Relaxed structures: P-3m1 PtTe2(0001) on P63/mmc WSe2(0001)

9 cells of PtTe2(0001) on 13 of WSe2(0001), with [1-210] along [7-5-20]; the film is strained by −1.9% and −1.9% in the plane and +3.3% along its normal. The learned potential PET-MAD placed the film on the substrate, for up to three pairs of terminations. DFT then relaxed up to 6 Å on each side of the interface, with the rest of the substrate held and the rest of the film rigid, and the same atoms of each slab alone.

The interface (27 Pt, 104 Se, 54 Te and 52 W atoms), relaxed in r2SCAN+rVV10:
237
Lattice="-3.2993 11.4292 0 -8.2483 -8.5719 0 0 0 53.76" pbc="T T F"
Se -8.242 -4.769 6.636
Se -4.942 -4.769 6.636
Se -9.892 -1.912 6.636
Se -6.592 -1.912 6.636
Se -3.293 -1.912 6.636
Se -8.242 0.946 6.636
Se -4.942 0.946 6.636
Se -1.643 0.946 6.636
Se -9.892 3.803 6.636
Se -6.592 3.803 6.636
Se -3.293 3.803 6.636
Se -4.942 6.66 6.636
Se -3.293 9.518 6.636
W -8.245 -6.674 8.3
W -6.595 -3.817 8.3
W -8.245 -0.959 8.3
W -4.945 -0.959 8.3
W -1.646 -0.959 8.3
W -9.894 1.898 8.3
W -6.595 1.898 8.3
W -3.296 1.898 8.3
W -8.245 4.755 8.3
W -4.945 4.755 8.3
W -1.646 4.755 8.3
W -6.595 7.613 8.3
W -3.296 7.613 8.3
Se -8.245 -4.769 9.96
Se -4.945 -4.769 9.96
Se -9.894 -1.912 9.96
Se -6.595 -1.912 9.96
Se -3.296 -1.912 9.96
Se -8.245 0.945 9.96
Se -4.945 0.945 9.96
Se -1.646 0.945 9.96
Se -9.894 3.803 9.96
Se -6.595 3.803 9.96
Se -3.296 3.803 9.96
Se -4.945 6.66 9.96
Se -3.296 9.517 9.96
Se -8.248 -6.667 13.276
Se -6.599 -3.81 13.276
Se -8.248 -0.952 13.276
Se -4.949 -0.952 13.276
Se -1.65 -0.952 13.276
Se -9.898 1.905 13.276
Se -6.599 1.905 13.276
Se -3.299 1.905 13.276
Se -8.248 4.762 13.276
Se -4.949 4.762 13.276
Se -1.65 4.762 13.276
Se -6.599 7.619 13.276
Se -3.299 7.619 13.276
W -8.248 -4.762 14.942
W -4.949 -4.762 14.942
W -9.898 -1.905 14.942
W -6.599 -1.905 14.942
W -3.299 -1.905 14.942
W -8.248 0.952 14.942
W -4.949 0.952 14.942
W -1.65 0.952 14.942
W -9.898 3.81 14.942
W -6.599 3.81 14.942
W -3.299 3.81 14.942
W -4.949 6.667 14.942
W -3.299 9.524 14.942
Se -8.248 -6.667 16.608
Se -6.599 -3.81 16.608
Se -8.248 -0.952 16.608
Se -4.949 -0.952 16.608
Se -1.65 -0.952 16.608
Se -9.898 1.905 16.608
Se -6.599 1.905 16.608
Se -3.299 1.905 16.608
Se -8.248 4.762 16.608
Se -4.949 4.762 16.608
Se -1.65 4.762 16.608
Se -6.599 7.619 16.608
Se -3.299 7.619 16.608
Se -8.248 -4.762 19.818
Se -4.949 -4.762 19.818
Se -9.898 -1.905 19.818
Se -6.599 -1.905 19.818
Se -3.299 -1.905 19.818
Se -8.248 0.952 19.818
Se -4.949 0.952 19.818
Se -1.65 0.952 19.818
Se -9.898 3.81 19.818
Se -6.599 3.81 19.818
Se -3.299 3.81 19.818
Se -4.949 6.667 19.818
Se -3.299 9.524 19.818
W -8.248 -6.667 21.484
W -6.599 -3.81 21.484
W -8.248 -0.952 21.484
W -4.949 -0.952 21.484
W -1.65 -0.952 21.484
W -9.898 1.905 21.484
W -6.599 1.905 21.484
W -3.299 1.905 21.484
W -8.248 4.762 21.484
W -4.949 4.762 21.484
W -1.65 4.762 21.484
W -6.599 7.619 21.484
W -3.299 7.619 21.484
Se -8.248 -4.762 23.15
Se -4.949 -4.762 23.15
Se -9.898 -1.905 23.15
Se -6.599 -1.905 23.15
Se -3.299 -1.905 23.15
Se -8.248 0.952 23.15
Se -4.949 0.952 23.15
Se -1.65 0.952 23.15
Se -9.898 3.81 23.15
Se -6.599 3.81 23.15
Se -3.299 3.81 23.15
Se -4.949 6.667 23.15
Se -3.299 9.524 23.15
Se -8.261 -6.659 26.401
Se -6.602 -3.805 26.407
Se -8.243 -0.942 26.384
Se -4.959 -0.943 26.403
Se -1.672 -0.945 26.385
Se -9.905 1.921 26.378
Se -6.598 1.919 26.4
Se -3.31 1.908 26.406
Se -8.254 4.771 26.405
Se -4.952 4.757 26.398
Se -1.65 4.757 26.394
Se -6.612 7.619 26.397
Se -3.306 7.617 26.37
W -9.898 -1.897 28.039
W -8.258 0.967 28.048
W -3.31 9.527 28.03
W -8.252 -4.757 28.071
W -4.956 -4.758 28.075
W -6.606 -1.896 28.067
W -3.311 -1.906 28.061
W -4.958 0.96 28.075
W -1.661 0.952 28.066
W -9.91 3.818 28.06
W -6.604 3.819 28.072
W -3.3 3.813 28.069
W -4.951 6.667 28.05
Se -8.263 -6.669 29.734
Se -6.605 -3.797 29.744
Se -1.653 -0.967 29.713
Se -8.264 -0.929 29.711
Se -4.956 -0.949 29.738
Se -9.924 1.904 29.702
Se -6.619 1.915 29.734
Se -3.304 1.908 29.743
Se -8.263 4.763 29.74
Se -4.943 4.772 29.733
Se -1.648 4.784 29.723
Se -6.59 7.615 29.728
Se -3.294 7.627 29.69
Te -6.991 -5.677 33.277
Te -4.256 -2.824 33.278
Te -8.092 -1.895 33.282
Te -1.492 0.053 33.276
Te -5.34 0.977 33.264
Te -9.18 1.939 33.282
Te -2.605 3.841 33.272
Te -6.46 4.797 33.274
Te -3.712 7.651 33.291
Pt -6.446 -3.462 34.716
Pt -3.693 -0.599 34.699
Pt -7.54 0.344 34.696
Pt -0.948 2.262 34.705
Pt -4.802 3.206 34.692
Pt -8.647 4.16 34.71
Pt -2.053 6.062 34.705
Pt -5.904 7.017 34.709
Pt -3.145 9.879 34.696
Te -8.648 -4.091 36.089
Te -5.89 -1.236 36.083
Te -9.744 -0.283 36.075
Te -3.15 1.626 36.075
Te -6.995 2.567 36.077
Te -10.849 3.529 36.082
Te -4.254 5.425 36.079
Te -8.098 6.38 36.094
Te -5.344 9.244 36.078
Te -7.007 -5.722 38.789
Te -4.258 -2.864 38.789
Te -8.107 -1.912 38.789
Te -1.508 -0.007 38.789
Te -5.358 0.945 38.789
Te -9.207 1.898 38.789
Te -2.608 3.803 38.789
Te -6.457 4.755 38.789
Te -3.708 7.612 38.789
Pt -6.457 -3.499 40.195
Pt -3.708 -0.642 40.195
Pt -7.557 0.311 40.195
Pt -0.959 2.215 40.195
Pt -4.808 3.168 40.195
Pt -8.657 4.12 40.195
Pt -2.058 6.025 40.195
Pt -5.907 6.978 40.195
Pt -3.158 9.835 40.195
Te -8.656 -4.134 41.601
Te -5.907 -1.277 41.601
Te -9.756 -0.324 41.601
Te -3.157 1.581 41.601
Te -7.007 2.533 41.601
Te -10.856 3.485 41.601
Te -4.257 5.39 41.601
Te -8.106 6.343 41.601
Te -5.357 9.2 41.601
Te -7.008 -5.726 44.327
Te -4.258 -2.869 44.327
Te -8.107 -1.916 44.327
Te -1.509 -0.012 44.327
Te -5.358 0.941 44.327
Te -9.207 1.893 44.327
Te -2.609 3.798 44.327
Te -6.458 4.751 44.327
Te -3.708 7.608 44.327
Pt -6.457 -3.504 45.726
Pt -3.708 -0.646 45.726
Pt -7.557 0.306 45.726
Pt -0.958 2.211 45.726
Pt -4.807 3.163 45.726
Pt -8.656 4.116 45.726
Pt -2.058 6.021 45.726
Pt -5.907 6.973 45.726
Pt -3.158 9.831 45.726
Te -8.656 -4.139 47.151
Te -5.907 -1.281 47.151
Te -9.756 -0.329 47.151
Te -3.157 1.576 47.151
Te -7.006 2.528 47.151
Te -10.856 3.481 47.151
Te -4.257 5.386 47.151
Te -8.106 6.338 47.151
Te -5.357 9.195 47.151

The strained slab of P-3m1 PtTe2(0001) alone (27 Pt and 54 Te atoms), relaxed in r2SCAN+rVV10:
81
Lattice="-3.2993 11.4292 0 -8.2483 -8.5719 0 0 0 28" pbc="T T F"
Te -6.993 -5.679 7.056
Te -4.244 -2.821 7.057
Te -8.093 -1.869 7.056
Te -1.494 0.036 7.056
Te -5.344 0.989 7.056
Te -9.192 1.941 7.056
Te -2.594 3.846 7.056
Te -6.443 4.798 7.056
Te -3.694 7.655 7.057
Pt -6.443 -3.455 8.48
Pt -3.693 -0.598 8.48
Pt -7.543 0.354 8.48
Pt -0.944 2.259 8.48
Pt -4.793 3.212 8.48
Pt -8.642 4.164 8.48
Pt -2.044 6.069 8.48
Pt -5.893 7.021 8.48
Pt -3.143 9.879 8.48
Te -8.642 -4.089 9.857
Te -5.892 -1.232 9.857
Te -9.742 -0.279 9.857
Te -3.143 1.626 9.857
Te -6.992 2.578 9.857
Te -10.841 3.531 9.857
Te -4.243 5.435 9.857
Te -8.092 6.388 9.857
Te -5.343 9.245 9.857
Te -6.992 -5.683 12.597
Te -4.242 -2.825 12.597
Te -8.092 -1.873 12.597
Te -1.493 0.032 12.597
Te -5.342 0.984 12.597
Te -9.191 1.937 12.597
Te -2.593 3.842 12.597
Te -6.442 4.794 12.597
Te -3.693 7.651 12.597
Pt -6.442 -3.46 14.003
Pt -3.692 -0.603 14.003
Pt -7.542 0.35 14.003
Pt -0.943 2.254 14.003
Pt -4.792 3.207 14.003
Pt -8.642 4.159 14.003
Pt -2.043 6.064 14.003
Pt -5.892 7.016 14.003
Pt -3.143 9.874 14.003
Te -8.641 -4.095 15.409
Te -5.891 -1.238 15.409
Te -9.741 -0.285 15.409
Te -3.142 1.619 15.409
Te -6.991 2.572 15.409
Te -10.841 3.524 15.409
Te -4.242 5.429 15.409
Te -8.091 6.382 15.409
Te -5.342 9.239 15.409
Te -6.992 -5.687 18.135
Te -4.243 -2.83 18.135
Te -8.092 -1.878 18.135
Te -1.494 0.027 18.135
Te -5.343 0.98 18.135
Te -9.192 1.932 18.135
Te -2.593 3.837 18.135
Te -6.442 4.789 18.135
Te -3.693 7.647 18.135
Pt -6.441 -3.465 19.534
Pt -3.692 -0.607 19.534
Pt -7.541 0.345 19.534
Pt -0.943 2.25 19.534
Pt -4.792 3.202 19.534
Pt -8.641 4.155 19.534
Pt -2.042 6.06 19.534
Pt -5.892 7.012 19.534
Pt -3.142 9.869 19.534
Te -8.641 -4.1 20.959
Te -5.891 -1.242 20.959
Te -9.74 -0.29 20.959
Te -3.142 1.615 20.959
Te -6.991 2.567 20.959
Te -10.84 3.52 20.959
Te -4.242 5.425 20.959
Te -8.091 6.377 20.959
Te -5.341 9.234 20.959
